Relaxed structures: Fm-3m LaBi(100) on Fm-3m VH2(111)

5 cells of LaBi(100) on 15 of VH2(111), with [031] along [3-41]; the film is strained by +3.6% and −0.3% in the plane and −0.2% along its normal. The learned potential PET-MAD placed the film on the substrate, for up to three pairs of terminations. DFT then relaxed up to 6 Å on each side of the interface, with the rest of the substrate held and the rest of the film rigid, and the same atoms of each slab alone.

The interface (20 Bi, 120 H, 20 La and 60 V atoms), relaxed in r2SCAN+rVV10:
220
Lattice="-2.9569 10.2432 0 -10.3493 -2.5608 0 0 0 34.56" pbc="T T F"
H -10.349 -0.864 6.938
H -7.392 -0.864 6.938
H -4.435 -0.864 6.938
H -8.871 1.697 6.938
H -5.914 1.697 6.938
H -2.957 1.697 6.938
H -10.349 4.258 6.938
H -7.392 4.258 6.938
H -4.435 4.258 6.938
H -1.478 4.258 6.938
H -11.828 6.819 6.938
H -8.871 6.819 6.938
H -5.914 6.819 6.938
H -2.957 6.819 6.938
H -4.435 9.38 6.938
V -8.87 -0.008 7.707
V -5.913 -0.009 7.707
V -2.956 -0.009 7.707
V -10.348 2.552 7.707
V -7.391 2.552 7.707
V -4.434 2.552 7.707
V -1.477 2.552 7.707
V -11.827 5.113 7.707
V -8.87 5.113 7.707
V -5.913 5.113 7.707
V -2.956 5.113 7.707
V -10.348 7.674 7.707
V -7.391 7.674 7.707
V -4.434 7.674 7.707
V -2.956 10.235 7.707
H -8.872 -1.716 8.233
H -10.351 0.845 8.233
H -7.394 0.845 8.233
H -4.437 0.845 8.233
H -1.48 0.845 8.233
H -11.829 3.406 8.233
H -8.872 3.406 8.233
H -5.915 3.406 8.233
H -2.958 3.406 8.233
H -10.351 5.967 8.233
H -7.394 5.967 8.233
H -4.437 5.967 8.233
H -8.872 8.527 8.233
H -5.915 8.527 8.233
H -2.958 8.527 8.233
H -8.873 -0.002 9.447
H -5.916 -0.002 9.447
H -2.959 -0.002 9.447
H -10.351 2.558 9.447
H -7.394 2.558 9.447
H -4.437 2.558 9.447
H -1.48 2.558 9.447
H -11.83 5.119 9.447
H -8.873 5.119 9.447
H -5.916 5.119 9.447
H -2.959 5.119 9.447
H -10.351 7.68 9.447
H -7.394 7.68 9.447
H -4.437 7.68 9.447
H -2.959 10.241 9.447
V -8.873 -1.708 10.055
V -10.352 0.852 10.055
V -7.395 0.853 10.055
V -4.438 0.853 10.055
V -1.481 0.853 10.055
V -11.83 3.413 10.055
V -8.873 3.413 10.055
V -5.916 3.413 10.055
V -2.959 3.413 10.055
V -10.352 5.974 10.055
V -7.395 5.974 10.055
V -4.438 5.974 10.055
V -8.873 8.535 10.055
V -5.916 8.535 10.055
V -2.959 8.535 10.055
H -10.352 -0.856 10.646
H -7.395 -0.856 10.646
H -4.438 -0.856 10.646
H -8.873 1.705 10.646
H -5.916 1.705 10.646
H -2.959 1.705 10.646
H -10.352 4.265 10.646
H -7.395 4.265 10.646
H -4.438 4.265 10.646
H -1.481 4.265 10.646
H -11.83 6.826 10.646
H -8.873 6.826 10.646
H -5.916 6.826 10.646
H -2.959 6.826 10.646
H -4.438 9.387 10.646
H -8.876 -1.71 11.863
H -7.402 0.84 11.866
H -10.351 0.871 11.869
H -4.441 0.861 11.859
H -1.478 0.856 11.862
H -11.834 3.422 11.866
H -8.872 3.42 11.87
H -5.922 3.426 11.865
H -2.954 3.417 11.861
H -10.352 5.967 11.865
H -7.403 5.966 11.856
H -4.424 5.979 11.866
H -8.875 8.526 11.858
H -5.925 8.529 11.857
H -2.952 8.533 11.856
V -10.35 -0.834 12.448
V -4.441 -0.845 12.443
V -5.924 1.714 12.449
V -5.91 6.816 12.437
V -4.445 9.379 12.43
V -7.396 -0.879 12.478
V -8.868 1.713 12.473
V -2.96 1.704 12.462
V -10.352 4.274 12.473
V -7.396 4.268 12.493
V -4.43 4.277 12.462
V -1.486 4.277 12.476
V -11.816 6.826 12.457
V -8.887 6.819 12.46
V -2.96 6.836 12.484
H -5.929 0 13.009
H -0.006 0.002 12.956
H -4.436 2.567 12.994
H -7.392 7.673 12.958
H -8.858 0.006 13.053
H -2.959 -0.006 13.068
H -10.351 2.563 13.058
H -7.394 2.561 13.082
H -1.484 2.573 13.063
H -11.817 5.13 13.063
H -8.886 5.122 13.08
H -5.91 5.117 13.059
H -2.965 5.129 13.068
H -10.35 7.662 13.136
H -4.451 7.681 13.07
H -4.397 -0.877 14.236
H -10.371 -0.825 14.233
H -5.937 1.669 14.249
H -5.894 6.809 14.237
H -4.456 9.399 14.241
H -7.418 -0.929 14.316
H -8.853 1.72 14.297
H -2.901 1.661 14.281
H -10.367 4.301 14.26
H -7.403 4.255 14.297
H -4.426 4.271 14.253
H -1.53 4.305 14.301
H -8.924 6.835 14.3
H -11.789 6.885 14.293
H -2.995 6.901 14.292
V -10.358 -2.519 14.694
V -4.409 2.493 14.735
V -7.387 7.662 14.698
V -5.884 -0.077 14.756
V -8.905 -0.009 14.826
V -10.371 2.553 14.847
V -5.94 5.083 14.848
V -11.89 5.18 14.835
V -2.985 5.226 14.848
V -2.961 -0.03 14.908
V -7.373 2.581 14.88
V -1.478 2.587 14.856
V -8.835 5.117 14.861
V -4.459 7.715 14.887
V -10.343 7.686 15.114
H -10.35 0.858 15.21
H -4.472 0.81 15.338
H -5.803 3.347 15.44
H -7.364 0.835 15.517
H -2.996 3.457 15.531
H -4.529 5.96 15.501
H -1.424 0.841 15.576
H -8.965 3.421 15.582
H -11.767 3.49 15.587
H -7.372 6.083 15.56
H -8.722 8.505 15.645
H -5.98 8.472 15.624
H -2.989 8.718 15.555
H -9.014 -1.706 15.658
H -10.358 5.859 15.675
Bi -10.587 0.992 17.564
Bi -7.095 4.085 17.591
Bi -3.452 7.049 17.649
La -0.309 0.154 17.659
La -7.009 7.472 17.67
Bi -3.774 0.507 17.758
La -3.693 3.775 17.827
La -10.453 4.399 17.757
La -7.179 0.671 17.851
Bi -10.315 7.671 17.989
Bi -0.408 0.226 21.037
La -3.782 0.467 21.048
La -10.607 0.986 21.039
La -7.069 4.084 21.033
La -3.509 7.147 21.027
Bi -6.885 7.391 21.041
Bi -7.209 0.765 21.106
Bi -3.658 3.816 21.082
Bi -10.458 4.293 21.076
La -10.307 7.644 21.102
Bi -3.806 0.481 24.314
Bi -10.607 0.993 24.314
Bi -7.059 4.066 24.314
Bi -3.51 7.139 24.314
Bi -10.311 7.651 24.314
La -0.4 0.225 24.388
La -7.201 0.737 24.388
La -3.652 3.81 24.388
La -10.453 4.323 24.388
La -6.905 7.396 24.388
La -3.806 0.485 27.509
La -10.607 0.997 27.509
La -7.059 4.07 27.509
La -3.51 7.143 27.509
La -10.311 7.655 27.509
Bi -0.401 0.227 27.661
Bi -7.202 0.74 27.661
Bi -3.654 3.812 27.661
Bi -10.455 4.325 27.661
Bi -6.907 7.397 27.661

The strained slab of Fm-3m LaBi(100) alone (20 Bi and 20 La atoms), relaxed in r2SCAN+rVV10:
40
Lattice="-2.9569 10.2432 0 -10.3493 -2.5608 0 0 0 23.04" pbc="T T F"
Bi -3.843 0.491 6.531
Bi -10.644 1.003 6.531
Bi -7.096 4.076 6.531
Bi -3.547 7.149 6.531
Bi -10.348 7.661 6.531
La -0.443 0.235 6.694
La -7.244 0.747 6.694
La -3.695 3.82 6.694
La -10.496 4.332 6.694
La -6.948 7.405 6.694
Bi -0.442 0.232 9.917
La -3.842 0.488 9.851
Bi -7.243 0.744 9.917
La -10.643 1 9.851
Bi -3.695 3.817 9.917
La -7.095 4.073 9.851
Bi -10.496 4.329 9.917
La -3.547 7.146 9.851
Bi -6.947 7.402 9.917
La -10.348 7.658 9.851
Bi -3.845 0.483 13.148
Bi -10.646 0.995 13.148
Bi -7.098 4.068 13.148
Bi -3.55 7.141 13.148
Bi -10.351 7.653 13.148
La -0.439 0.227 13.222
La -7.24 0.74 13.222
La -3.692 3.813 13.222
La -10.492 4.325 13.222
La -6.944 7.398 13.222
La -3.845 0.487 16.343
La -10.646 0.999 16.343
La -7.098 4.072 16.343
La -3.55 7.145 16.343
La -10.351 7.657 16.343
Bi -0.441 0.23 16.495
Bi -7.242 0.742 16.495
Bi -3.693 3.815 16.495
Bi -10.494 4.327 16.495
Bi -6.946 7.4 16.495
